Relaxed structures: P42/nmc HfO2(101) on Imma Zn2SnO4(101) [spinel (111)]

3 cells of HfO2(101) on 2 of Zn2SnO4(101), with [10-1] along [1-1-1]; the film is strained by +0.8% and −2.8% in the plane and +1.8% along its normal. The learned potential PET-MAD placed the film on the substrate, for up to three pairs of terminations. DFT then relaxed up to 6 Å on each side of the interface, with the rest of the substrate held and the rest of the film rigid, and the same atoms of each slab alone.

The interface (42 Hf, 164 O, 20 Sn and 40 Zn atoms), relaxed in r2SCAN+rVV10:
266
Lattice="-2.939 5.3651 0 -9.2958 -5.3651 0 0 0 60.48" pbc="T T F"
Zn -8.636 -0.339 7.695
Zn -8.955 -3.844 8.531
Zn -5.716 1.658 8.507
O -8.888 -1.935 8.613
O -10.181 0.592 8.587
O -7.394 0.719 8.578
O -4.175 0.649 8.716
O -5.74 3.475 8.699
O -5.854 -1.99 8.848
O -1.223 0.619 8.753
O -2.545 3.327 8.788
Zn -4.16 4.213 9.674
Sn -4.255 -1.083 9.789
Sn -2.668 1.545 9.792
Sn -10.418 -1.152 9.886
Sn -8.783 1.63 9.868
Zn -7.268 -1.124 10.035
O -8.858 -0.188 10.925
O -10.462 -2.86 11.034
O -11.836 -0.321 11.045
O -2.789 -0.178 10.995
O -7.302 2.487 11.022
O -4.04 2.52 11.007
O -7.276 -2.903 11.052
O -5.735 -0.325 11.064
Zn -5.608 1.558 11.641
Zn -8.883 -3.858 11.673
Zn -5.777 -1.985 12.325
Zn -2.704 3.379 12.288
Zn -8.966 -0.125 13.015
Zn -2.848 -0.125 13.015
O -8.915 -3.779 13.634
O -10.571 -1.108 13.623
O -7.317 -1.101 13.627
O -4.454 -1.108 13.623
O -5.736 1.586 13.634
O -8.874 1.756 13.623
O -2.757 1.756 13.623
O -4.139 4.264 13.627
Zn -10.49 -2.845 14.781
Sn -7.432 -2.845 14.781
Sn -11.96 -0.163 14.781
Sn -5.843 -0.163 14.781
Zn -7.312 2.52 14.781
Sn -4.253 2.52 14.781
O -8.928 -2.082 15.94
O -5.949 -1.912 15.929
O -10.485 0.775 15.936
O -7.231 0.782 15.94
O -4.368 0.775 15.936
O -1.114 0.782 15.94
O -5.75 3.283 15.94
O -2.77 3.453 15.929
Zn -8.837 -0.201 16.548
Zn -2.72 -0.201 16.548
Zn -9.027 -3.712 17.243
Zn -5.848 1.653 17.243
Zn -6.038 -1.859 17.938
Zn -2.86 3.506 17.938
O -7.644 -2.842 18.546
O -12.065 0.022 18.546
O -5.947 0.022 18.546
O -4.466 2.523 18.546
O -10.508 -2.835 18.55
O -8.927 -0.148 18.557
O -2.809 -0.148 18.557
O -7.329 2.53 18.55
Sn -9.033 -1.897 19.705
Zn -10.502 0.786 19.705
Sn -7.444 0.786 19.705
Zn -4.385 0.786 19.705
Sn -1.326 0.786 19.705
Sn -5.854 3.468 19.705
O -9.139 -3.646 20.852
O -10.421 -0.952 20.863
O -7.558 -0.959 20.859
O -4.304 -0.952 20.863
O -8.94 1.549 20.863
O -2.822 1.549 20.863
O -5.96 1.719 20.852
O -4.379 4.406 20.859
Zn -5.91 -1.935 21.472
Zn -2.731 3.43 21.472
Zn -9.039 -0.081 22.166
Zn -2.921 -0.081 22.166
Zn -9.229 -3.593 22.861
Zn -6.05 1.772 22.861
O -5.999 -1.882 23.48
O -9.137 -1.712 23.469
O -3.02 -1.712 23.469
O -10.52 0.796 23.474
O -7.656 0.789 23.469
O -4.402 0.796 23.474
O -1.538 0.789 23.469
O -2.821 3.483 23.48
Sn -10.634 -0.949 24.628
Zn -7.575 -0.949 24.628
Sn -4.516 -0.949 24.628
Sn -9.044 1.734 24.628
Sn -2.927 1.734 24.628
Zn -4.397 4.417 24.628
O -10.748 -2.693 25.782
O -7.494 -2.686 25.786
O -12.13 -0.185 25.786
O -6.013 -0.185 25.786
O -9.151 -0.015 25.776
O -3.033 -0.015 25.776
O -7.57 2.672 25.782
O -4.316 2.679 25.786
Zn -5.902 1.697 26.344
Zn -9.1 -3.665 26.461
Zn -6.246 -1.773 27.076
Zn -2.921 3.54 27.117
Zn -3.059 0.035 27.746
Zn -9.232 0.001 27.78
O -6.277 -3.462 28.301
O -4.7 -0.963 28.274
O -10.784 -0.999 28.412
O -5.886 1.686 28.362
O -3.011 1.885 28.369
O -4.389 4.425 28.411
O -9.147 -3.569 28.511
O -7.604 -0.983 28.541
Zn -7.516 2.57 29.027
Sn -5.973 -0.066 29.581
Sn -12.158 -0.026 29.604
Zn -1.477 2.61 29.595
Sn -4.477 2.658 29.598
Sn -7.641 -2.736 29.714
O -7.461 0.991 30.46
O -6.048 -1.831 30.648
O -10.588 0.826 30.611
O -2.986 3.573 30.6
O -4.517 0.876 30.656
O -1.26 0.98 30.731
O -6.021 3.493 30.657
Zn -2.825 -0.007 30.875
Zn -8.967 -0.055 31.014
O -8.958 -1.986 31.257
Zn -7.368 2.484 31.67
O -8.412 0.069 32.969
O -5.954 1.778 33.053
O -2.143 3.413 33.138
O -8.295 -3.962 33.236
Hf -9.284 -2.026 33.348
O -2.018 -0.217 33.296
O -5.268 -2.114 33.368
Hf -3.209 -1.815 34.003
Hf -6.352 -0.109 33.97
Hf -2.935 5.138 33.956
Hf -9.36 1.596 34.127
Hf -2.877 1.632 34.088
O -4.313 0.078 34.316
O -7.548 -1.841 34.52
O -10.275 -3.545 34.693
O -10.165 -0.442 34.79
O -4.162 3.107 34.778
O -7.424 1.263 35.022
O -3.397 -1.859 36.011
O -3.176 5.152 35.995
O -6.629 -3.683 36.151
O -6.079 -0.465 36.202
O -3.001 1.297 36.212
O -9.247 -2.178 36.671
Hf -10.318 -0.376 36.862
Hf -4.125 3.281 36.862
Hf -7.291 -1.958 36.971
Hf -4.184 -0.235 37.008
Hf -7.246 1.511 36.978
Hf -1.003 1.518 36.986
O -5.255 1.638 37.509
O -2.232 3.384 37.536
O -8.34 -0.076 37.568
O -5.178 -2.229 37.837
O -2.103 -0.515 37.82
O -8.379 -4.238 37.874
O -7.402 -2.005 39.056
O -4.303 -0.217 39.056
O -1.205 1.572 39.056
O -10.232 -0.556 39.344
O -7.133 1.232 39.344
O -4.035 3.02 39.344
Hf -8.368 -4.006 39.904
Hf -5.27 -2.218 39.904
Hf -2.171 -0.429 39.904
Hf -8.272 -0.369 39.979
Hf -5.174 1.42 39.979
Hf -2.075 3.208 39.979
O -9.35 1.551 40.551
O -6.252 3.34 40.551
O -3.153 5.128 40.551
O -9.236 -2.369 40.829
O -6.137 -0.581 40.829
O -3.039 1.207 40.829
O -8.353 -0.268 42.039
O -5.254 1.52 42.039
O -2.156 3.308 42.039
O -8.244 -4.185 42.327
O -5.145 -2.397 42.327
O -2.047 -0.608 42.327
Hf -9.319 -2.27 42.887
Hf -6.221 -0.481 42.887
Hf -3.122 1.307 42.887
Hf -9.223 1.368 42.962
Hf -6.125 3.156 42.962
Hf -3.026 4.944 42.962
O -7.362 -2.077 43.533
O -4.264 -0.289 43.533
O -1.165 1.499 43.533
O -10.187 -0.633 43.812
O -7.088 1.155 43.812
O -3.99 2.944 43.812
O -9.304 1.468 45.022
O -6.206 3.256 45.022
O -3.107 5.045 45.022
O -9.195 -2.449 45.31
O -6.097 -0.66 45.31
O -2.998 1.128 45.31
Hf -7.236 -2.261 45.945
Hf -10.271 -0.533 45.87
Hf -4.137 -0.473 45.945
Hf -7.172 1.255 45.87
Hf -1.038 1.316 45.945
Hf -4.074 3.044 45.87
O -8.314 -0.341 46.516
O -5.215 1.448 46.516
O -2.117 3.236 46.516
O -8.199 -4.261 46.795
O -5.101 -2.473 46.795
O -2.002 -0.685 46.795
O -7.342 -2.206 48.008
O -4.244 -0.418 48.008
O -1.145 1.37 48.008
O -10.143 -0.735 48.282
O -7.045 1.054 48.282
O -3.946 2.842 48.282
Hf -8.258 -4.16 48.872
Hf -5.16 -2.371 48.872
Hf -8.178 -0.554 48.912
Hf -2.061 -0.583 48.872
Hf -5.079 1.234 48.912
Hf -1.98 3.023 48.912
O -9.229 1.371 49.518
O -6.13 3.16 49.518
O -3.032 4.948 49.518
O -9.232 -2.592 49.788
O -6.134 -0.804 49.788
O -3.035 0.985 49.788
O -8.375 -0.547 50.96
O -5.276 1.242 50.96
O -2.178 3.03 50.96
O -8.114 -4.382 51.175
O -5.016 -2.594 51.175
O -1.917 -0.805 51.175
Hf -9.04 1.223 51.798
Hf -5.941 3.011 51.798
Hf -2.843 4.8 51.798
Hf -9.282 -2.426 51.856
Hf -6.183 -0.638 51.856
Hf -3.084 1.151 51.856
O -7.253 -2.356 52.518
O -4.154 -0.568 52.518
O -1.056 1.221 52.518
O -10.323 -0.937 52.776
O -7.224 0.851 52.776
O -4.126 2.64 52.776

The strained slab of P42/nmc HfO2(101) alone (42 Hf and 84 O atoms), relaxed in r2SCAN+rVV10:
126
Lattice="-2.939 5.3651 0 -9.2958 -5.3651 0 0 0 33.6" pbc="T T F"
O -8.221 0.029 6.966
O -5.133 1.798 6.976
O -2.032 3.587 6.975
O -8.347 -3.905 7.217
O -5.245 -2.113 7.216
O -2.147 -0.329 7.216
Hf -9.485 -2.128 7.936
Hf -6.385 -0.327 7.928
Hf -9.249 1.527 7.879
Hf -3.287 1.453 7.934
Hf -6.152 3.312 7.882
Hf -3.052 5.098 7.88
O -7.475 -1.882 8.56
O -4.375 -0.1 8.567
O -1.278 1.687 8.567
O -10.175 -0.353 8.765
O -7.082 1.437 8.771
O -3.983 3.222 8.768
O -9.311 1.68 9.947
O -6.209 3.468 9.95
O -3.11 5.254 9.947
O -9.305 -2.268 10.209
O -6.207 -0.477 10.212
O -3.109 1.311 10.213
Hf -10.359 -0.348 10.816
Hf -7.261 1.44 10.82
Hf -4.161 3.227 10.819
Hf -7.335 -2.104 10.855
Hf -4.238 -0.318 10.856
Hf -1.138 1.469 10.857
O -8.393 -0.17 11.451
O -5.294 1.619 11.453
O -2.193 3.407 11.45
O -8.263 -4.06 11.716
O -5.164 -2.27 11.717
O -2.062 -0.482 11.717
O -7.398 -2.006 12.934
O -4.3 -0.218 12.934
O -1.201 1.57 12.934
O -10.228 -0.558 13.222
O -7.13 1.23 13.222
O -4.031 3.019 13.222
Hf -8.365 -4.008 13.783
Hf -5.266 -2.219 13.783
Hf -2.168 -0.431 13.783
Hf -8.269 -0.37 13.858
Hf -5.17 1.418 13.858
Hf -2.072 3.206 13.858
O -9.347 1.55 14.429
O -6.248 3.338 14.429
O -3.15 5.127 14.429
O -9.232 -2.371 14.708
O -6.134 -0.583 14.708
O -3.035 1.206 14.708
O -8.35 -0.27 15.917
O -5.251 1.518 15.917
O -2.152 3.307 15.917
O -8.241 -4.187 16.205
O -5.142 -2.398 16.205
O -2.043 -0.61 16.205
Hf -9.316 -2.271 16.765
Hf -6.218 -0.483 16.765
Hf -3.119 1.305 16.765
Hf -9.22 1.366 16.841
Hf -6.121 3.155 16.841
Hf -3.023 4.943 16.841
O -7.359 -2.079 17.412
O -4.261 -0.29 17.412
O -1.162 1.498 17.412
O -10.184 -0.635 17.691
O -7.085 1.154 17.691
O -3.986 2.942 17.691
O -9.301 1.466 18.9
O -6.202 3.255 18.9
O -3.104 5.043 18.9
O -9.192 -2.45 19.188
O -6.093 -0.662 19.188
O -2.995 1.127 19.188
Hf -10.267 -0.535 19.748
Hf -7.169 1.254 19.748
Hf -4.07 3.042 19.748
Hf -7.232 -2.263 19.823
Hf -4.134 -0.474 19.823
Hf -1.035 1.314 19.823
O -8.31 -0.342 20.395
O -5.212 1.446 20.395
O -2.113 3.234 20.395
O -8.196 -4.263 20.674
O -5.097 -2.475 20.674
O -1.999 -0.686 20.674
O -7.339 -2.208 21.887
O -4.24 -0.42 21.887
O -1.142 1.369 21.887
O -10.14 -0.736 22.161
O -7.041 1.052 22.161
O -3.942 2.841 22.161
Hf -8.255 -4.161 22.751
Hf -5.156 -2.373 22.751
Hf -8.174 -0.556 22.791
Hf -2.058 -0.585 22.751
Hf -5.075 1.233 22.791
Hf -1.977 3.021 22.791
O -9.226 1.37 23.397
O -6.127 3.158 23.397
O -3.028 4.947 23.397
O -9.229 -2.594 23.666
O -6.13 -0.805 23.666
O -3.032 0.983 23.666
O -8.372 -0.548 24.838
O -5.273 1.24 24.838
O -2.174 3.028 24.838
O -8.111 -4.383 25.053
O -5.013 -2.595 25.053
O -1.914 -0.807 25.053
Hf -9.278 -2.428 25.735
Hf -6.18 -0.639 25.735
Hf -3.081 1.149 25.735
Hf -9.037 1.221 25.677
Hf -5.938 3.01 25.677
Hf -2.839 4.798 25.677
O -7.249 -2.358 26.397
O -4.151 -0.569 26.397
O -1.052 1.219 26.397
O -10.319 -0.938 26.654
O -7.221 0.85 26.654
O -4.122 2.638 26.654
